Relaxed crystal structures

Sr3AlWN5 (Cmcm), relaxed in r2SCAN:
{"group": "Cmcm", "cell": {"a": 5.637, "b": 17.051, "c": 7.767}, "sites": [["Sr", "4c", 0, 0.1447, 0.25], ["Sr", "8f", 0, 0.4083, 0.5158], ["Al", "4c", 0, 0.7922, 0.25], ["W", "4c", 0, 0.9463, 0.25], ["N", "4c", 0, 0.6895, 0.25], ["N", "8f", 0, 0.1325, 0.5719], ["N", "8g", 0.2407, 0.5098, 0.25]]}

Sr3AlWN5 (C2/m), relaxed in r2SCAN:
{"group": "C2/m", "cell": {"a": 11.212, "b": 5.825, "c": 12.204, "beta": 124.06}, "sites": [["Sr", "4i", 0.3404, 0.5, 0.3152], ["Sr", "4i", 0.0763, 0.5, 0.4047], ["Sr", "4i", 0.1861, 0, 0.0289], ["Al", "4i", 1.0121, 0.5, 0.1036], ["W", "4i", 0.1266, 0, 0.2974], ["N", "4i", 0.1557, 0.5, 0.0659], ["N", "8j", 1.0165, 0.2526, 0.199], ["N", "4i", 0.3112, 0, 0.3334], ["N", "4i", 0.1325, 0, 0.4528]]}

Sr3AlWN5 (P21), relaxed in r2SCAN:
{"group": "P2_1", "cell": {"a": 6.014, "b": 5.861, "c": 9.953, "beta": 108.09}, "sites": [["Sr", "2a", 0.3874, 0.473, 0.0433], ["Sr", "2a", 0.0282, 0.4528, 0.2389], ["Sr", "2a", 0.2955, 0.9705, 0.4945], ["Al", "2a", 0.1164, 0.9313, 0.1072], ["W", "2a", 0.6993, 1.0009, 0.3008], ["N", "2a", 0.0399, 0.1998, 0.0115], ["N", "2a", 0.437, 0.8555, 0.1741], ["N", "2a", 0.9756, -0.0717, 0.2581], ["N", "2a", 0.6566, 0.3096, 0.2675], ["N", "2a", 0.7282, 0.9472, 0.4905]]}

Sr3AlWN5 (P-1), relaxed in r2SCAN:
{"group": "P-1", "cell": {"a": 5.784, "b": 6.142, "c": 10.568, "alpha": 90.23, "beta": 75.65, "gamma": 65.42}, "sites": [["Sr", "2i", 0.067, 0.2486, 0.09], ["Sr", "2i", 0.296, 0.3542, 0.5423], ["Sr", "2i", 0.3479, 0.639, 0.1889], ["Al", "2i", 0.0127, 0.9232, 0.6036], ["W", "2i", 0.3835, 0.9545, 0.7942], ["N", "2i", 0.0942, 0.7557, 0.439], ["N", "2i", 0.1672, 0.2849, 0.832], ["N", "2i", 0.2694, 0.0929, 0.2749], ["N", "2i", 0.2953, 0.7871, 0.6774], ["N", "2i", 0.3661, 0.8092, 0.9476]]}

Sr3AlWN5 (C2/c), relaxed in r2SCAN:
{"group": "C2/c", "cell": {"a": 5.832, "b": 20.799, "c": 11.275, "beta": 91.95}, "sites": [["Sr", "8f", 0.2709, 0.4661, 0.8525], ["Sr", "8f", 0.7311, 0.2647, 0.1548], ["Sr", "8f", 0.2478, 0.4012, 0.1457], ["Al", "8f", 0.2795, 0.3023, 0.952], ["W", "8f", 0.7784, 0.3985, 0.966], ["N", "8f", 0.2799, 0.2769, 0.1191], ["N", "8f", 0.7705, 0.4089, 0.131], ["N", "8f", 0.0705, 0.3691, 0.9327], ["N", "8f", 0.5657, 0.3359, 0.924], ["N", "8f", 0.7226, 0.4762, 0.8863]]}

Sr3AlWN5 (P21/c), relaxed in r2SCAN:
{"group": "P2_1/a", "cell": {"a": 11.213, "b": 5.848, "c": 12.199, "beta": 124.2}, "sites": [["Sr", "4e", 0.0768, 0.0161, 0.4053], ["Sr", "4e", 0.1888, 0.4601, 0.0319], ["Sr", "4e", 0.3396, 0.9847, 0.315], ["Al", "4e", 0.0118, 0.0165, 0.1032], ["W", "4e", 0.1256, 0.5087, 0.2961], ["N", "4e", 0.1552, 0.0169, 0.0659], ["N", "4e", 0.3105, 0.4982, 0.3325], ["N", "4e", 0.0291, 0.7764, 0.2089], ["N", "4e", 1.0049, 0.271, 0.188], ["N", "4e", 0.1319, 0.4959, 0.4517]]}

Sr3AlWN5 (P1), relaxed in r2SCAN:
{"group": "P1", "cell": {"a": 5.778, "b": 6, "c": 10.621, "alpha": 98.14, "beta": 76.27, "gamma": 70.01}, "sites": [["Sr", "1a", 0.912, 0.242, 0.418], ["Sr", "1a", 0.1006, 0.7615, 0.5977], ["Sr", "1a", 0.6755, 0.8164, 0.3335], ["Sr", "1a", 0.2686, 0.2052, 0.7153], ["Sr", "1a", 0.3758, 0.8129, 0.0854], ["Sr", "1a", 0.6096, 0.2025, 0.9318], ["Al", "1a", -0.0168, 0.3503, 0.0887], ["Al", "1a", 1.0172, 0.7671, 0.9348], ["W", "1a", 0.37, 0.4209, 0.2967], ["W", "1a", 0.6452, 0.5735, 0.7302], ["N", "1a", 1.0578, 0.0777, 0.95], ["N", "1a", -0.1237, 0.6769, 0.0817], ["N", "1a", 0.2659, 0.266, 0.1657], ["N", "1a", 0.8095, 0.7372, 0.8197], ["N", "1a", 0.7122, 0.3723, 0.2352], ["N", "1a", 0.3562, 0.552, 0.8458], ["N", "1a", 0.1761, 0.7611, 0.3468], ["N", "1a", 0.8539, 0.2445, 0.6646], ["N", "1a", 0.3336, 0.2981, 0.4486], ["N", "1a", 0.5846, 0.7131, 0.5889]]}

Sr2CaAlWN5 (P1), relaxed in r2SCAN:
{"group": "P1", "cell": {"a": 5.613, "b": 5.972, "c": 11.067, "alpha": 99.96, "beta": 76.21, "gamma": 69.89}, "sites": [["Sr", "1a", 0.912, 0.242, 0.418], ["Sr", "1a", 0.1182, 0.7301, 0.571], ["Sr", "1a", 0.6937, 0.8222, 0.2983], ["Sr", "1a", 0.2955, 0.1618, 0.735], ["Ca", "1a", 0.41, 0.825, 0.0555], ["Ca", "1a", 0.6635, 0.1943, 0.9168], ["Al", "1a", 0.0132, 0.3365, 0.0757], ["Al", "1a", 1.034, 0.7483, 0.9262], ["W", "1a", 0.4067, 0.416, 0.2643], ["W", "1a", 0.6685, 0.5522, 0.7306], ["N", "1a", 1.079, 0.0548, 0.9457], ["N", "1a", -0.138, 0.6541, 0.0582], ["N", "1a", 0.3417, 0.2573, 0.1186], ["N", "1a", 0.8312, 0.7405, 0.8081], ["N", "1a", 0.7633, 0.365, 0.2321], ["N", "1a", 0.3922, 0.5244, 0.8551], ["N", "1a", 0.1999, 0.7603, 0.3216], ["N", "1a", 0.8985, 0.2213, 0.6587], ["N", "1a", 0.3414, 0.2931, 0.4054], ["N", "1a", 0.5792, 0.6843, 0.5993]]}

Sr2CaAlWN5 (P-1), relaxed in r2SCAN:
{"group": "P-1", "cell": {"a": 5.659, "b": 6.087, "c": 10.69, "alpha": 88.24, "beta": 74.88, "gamma": 65.5}, "sites": [["Sr", "2i", 0.0689, 0.2406, 0.0773], ["Ca", "2i", 0.2803, 0.3634, 0.5422], ["Sr", "2i", 0.3387, 0.6219, 0.2033], ["Al", "2i", 0.0367, 0.927, 0.6026], ["W", "2i", 0.4053, 0.9669, 0.7856], ["N", "2i", 0.0757, 0.7511, 0.4523], ["N", "2i", 0.1761, 0.2975, 0.8186], ["N", "2i", 0.2432, 0.0642, 0.2589], ["N", "2i", 0.3529, 0.7997, 0.6563], ["N", "2i", 0.3661, 0.8137, 0.9373]]}

Sr3AlWN5 (P-1), relaxed in r2SCAN:
{"group": "P-1", "cell": {"a": 6.087, "b": 5.849, "c": 9.956, "alpha": 88.73, "beta": 107.9, "gamma": 88.62}, "sites": [["Sr", "2i", 0.378, 0.2599, 0.0467], ["Sr", "2i", 0.0233, 0.2524, 0.2405], ["Sr", "2i", 0.296, 0.7239, 0.4896], ["Al", "2i", 0.1192, 0.7421, 0.1066], ["W", "2i", 0.7026, 0.8123, 0.3007], ["N", "1a", 0, 0, 0], ["N", "1c", 0, 0.5, 0], ["N", "2i", 0.4432, 0.6906, 0.1667], ["N", "2i", 0.9762, 0.7363, 0.2569], ["N", "2i", 0.6644, 0.1251, 0.2763], ["N", "2i", 0.7256, 0.7368, 0.4881]]}

Sr3AlWN5 (C2/c), relaxed in r2SCAN:
{"group": "C2/c", "cell": {"a": 11.122, "b": 5.783, "c": 24.424, "beta": 123.44}, "sites": [["Sr", "8f", 0.08, -0.0353, 0.2039], ["Sr", "8f", 0.1909, 0.4964, 0.0181], ["Sr", "8f", 0.3378, 0.9654, 0.1554], ["Al", "8f", 0.0136, 0.0087, 0.0522], ["W", "8f", 0.1274, 0.4733, 0.1479], ["N", "8f", 0.1525, 0.0471, 0.0303], ["N", "8f", 0.3127, 0.4275, 0.1677], ["N", "8f", 0.0639, 0.759, 0.1075], ["N", "8f", 0.9857, 0.2499, 0.0942], ["N", "8f", 0.1304, 0.4815, 0.2244]]}

Sr3AlWN5 (P21/c), relaxed in r2SCAN:
{"group": "P2_1/c", "cell": {"a": 6.247, "b": 10.002, "c": 10.659, "beta": 104.65}, "sites": [["Sr", "4e", 0.459, 0.1618, 0.0044], ["Sr", "4e", 0.3335, 0.9824, 0.3209], ["Sr", "4e", 0.8526, 0.1808, 0.3697], ["Al", "4e", 0.9513, 0.0612, 0.0881], ["W", "4e", 0.1891, 0.3366, 0.1786], ["N", "4e", 0.2198, 0.98, 0.0756], ["N", "4e", 0.9121, 0.2455, 0.1241], ["N", "4e", 0.1492, 0.479, 0.2814], ["N", "4e", 0.4215, 0.2324, 0.2701], ["N", "4e", 0.2646, 0.0956, 0.5329]]}

Sr3AlWN5 (P21/c), relaxed in r2SCAN:
{"group": "P2_1/c", "cell": {"a": 6.77, "b": 8.898, "c": 11.894, "beta": 80.96}, "sites": [["Sr", "4e", 0.4859, 0.1652, 0.9346], ["Sr", "4e", 0.7379, 0.3263, 0.1291], ["Sr", "4e", 0.0388, 0.273, 0.8684], ["Al", "4e", 0.0458, 0.0624, 0.0879], ["W", "4e", 0.2194, 0.425, 0.1572], ["N", "4e", 0.196, 0.934, 0.9819], ["N", "4e", 0.1365, 0.2652, 0.0686], ["N", "4e", 1.0171, 0.9837, 0.2408], ["N", "4e", 0.4002, 0.3483, 0.2413], ["N", "4e", 0.297, 0.5939, 0.0724]]}

Ba3AlWN5 (P21/c), relaxed in r2SCAN:
{"group": "P2_1/c", "cell": {"a": 6.622, "b": 10.229, "c": 11.084, "beta": 103.69}, "sites": [["Ba", "4e", 0.4548, 0.1617, 0.0059], ["Ba", "4e", 0.3329, 0.9793, 0.3159], ["Ba", "4e", 0.8638, 0.1783, 0.3761], ["Al", "4e", 0.9531, 0.0555, 0.0886], ["W", "4e", 0.1937, 0.3342, 0.1849], ["N", "4e", 0.2057, 0.976, 0.0712], ["N", "4e", 0.9465, 0.2337, 0.1347], ["N", "4e", 0.1516, 0.4667, 0.2914], ["N", "4e", 0.4226, 0.2364, 0.2646], ["N", "4e", 0.2541, 0.0896, 0.5445]]}
